Relaxed surfaces of PbTe2 (P-3m1)

Miller indices refer to the conventional cell with roughly a = 4.5 Å, c = 5.8 Å. A slab's termination, or an adsorbate's site, needn't be the most stable one. Unless it was free, the lattice is the bulk crystal's, which may come from another functional.

A (11-22) slab (9 Pb and 18 Te atoms), relaxed in r2SCAN+rVV10 with the first 13 atoms held:
27
Lattice="7.1624 0 0 0 7.8122 0 0 0 30.6657" pbc="T T F"
Pb 0.062 3.906 11.829
Te 4.428 2.604 12.466
Te 1.437 1.302 12.945
Pb 5.804 0 13.581
Te 3.008 6.51 14.217
Te 0.017 5.208 14.696
Pb 4.384 3.906 15.333
Te 1.587 2.604 15.969
Te 5.759 1.302 16.448
Pb 2.963 0 17.085
Te 0.167 6.51 17.721
Te 4.339 5.208 18.2
Pb 1.543 3.906 18.837
Te 2.805 6.293 7.451
Te 5.087 7.709 8.087
Pb 3.385 3.452 8.498
Te 0.495 2.63 8.811
Pb 1.759 0.172 10.019
Te 6.187 6.691 10.455
Te 3.153 4.76 11.193
Te 5.614 3.052 19.473
Te 2.581 1.121 20.21
Pb 7.008 7.64 20.647
Te 1.11 5.182 21.855
Pb 5.382 4.36 22.168
Te 3.68 0.103 22.579
Te 5.962 1.52 23.215
